Relaxed point defects in BaMg5Sb4 (P-3m1)

Each is one defect in a periodic cell, named by the atoms that it adds and removes. Nearby atoms may have rearranged, and its site needn't be the most stable one. Unless it was free, the lattice is the bulk crystal's, which may come from another functional.

One Mg vacancy (Ba7Mg34Sb28), relaxed in r2SCAN+rVV10:
69
Lattice="9.325 8.0757 0 2.3313 -12.1136 0 6.9938 20.1893 -15.3924" pbc="T T T"
Ba 11.628 20.204 -15.383
Ba 16.321 20.157 -15.383
Ba 14.014 24.245 -15.383
Sb 13.965 13.43 -13.197
Sb 9.311 13.494 -13.197
Sb 11.693 17.493 -13.197
Sb 13.988 21.535 -13.163
Sb 11.631 9.409 -13.113
Sb 6.995 17.526 -13.113
Sb 16.343 17.482 -13.113
Mg 11.656 14.805 -12.257
Mg 13.967 10.74 -12.235
Mg 9.326 10.817 -12.21
Mg 6.98 14.837 -12.235
Mg 16.276 14.781 -12.21
Mg 9.367 18.818 -12.21
Mg 14.021 18.839 -12.235
Mg 6.994 1.346 -10.256
Mg 13.948 13.42 -10.287
Mg 9.31 13.514 -10.287
Mg 11.711 17.483 -10.287
Mg 9.318 5.478 -10.147
Mg 7.079 9.381 -10.147
Mg 11.578 9.368 -10.147
Sb 9.305 2.718 -9.324
Sb 6.889 6.678 -9.318
Sb 11.754 6.665 -9.318
Sb 13.975 10.737 -9.324
Sb 4.695 10.772 -9.324
Sb 9.333 10.885 -9.318
Sb 11.656 14.805 -9.323
Mg 6.996 4.074 -7.697
Mg 11.626 4.057 -7.695
Mg 4.695 8.092 -7.695
Mg 13.956 8.06 -7.697
Mg 7.024 12.094 -7.697
Mg 11.654 12.078 -7.695
Sb 6.994 1.346 -6.07
Sb 9.317 5.267 -6.074
Sb 4.675 5.414 -6.069
Sb 13.955 5.38 -6.069
Sb 6.896 9.487 -6.074
Sb 11.762 9.474 -6.074
Sb 9.345 13.433 -6.069
Mg 7.072 6.783 -5.246
Mg 11.571 6.771 -5.246
Mg 9.332 10.673 -5.246
Mg 6.939 -1.331 -5.106
Mg 9.34 2.637 -5.106
Mg 4.702 2.732 -5.106
Mg 11.656 14.805 -5.136
Mg 4.629 -2.688 -3.158
Mg 9.283 -2.667 -3.183
Mg 11.67 1.315 -3.158
Mg 2.374 1.37 -3.183
Mg 9.324 5.334 -3.183
Mg 4.683 5.411 -3.158
Mg 6.994 1.346 -3.135
Sb 11.655 -1.375 -2.28
Sb 2.307 -1.33 -2.28
Sb 7.019 6.743 -2.28
Sb 4.663 -5.384 -2.229
Sb 6.957 -1.341 -2.195
Sb 4.685 2.721 -2.195
Sb 9.339 2.658 -2.195
Ba 4.636 -8.093 -0.009
Ba 7.022 -4.052 -0.009
Ba 2.33 -4.006 -0.009
Ba 0 0 0
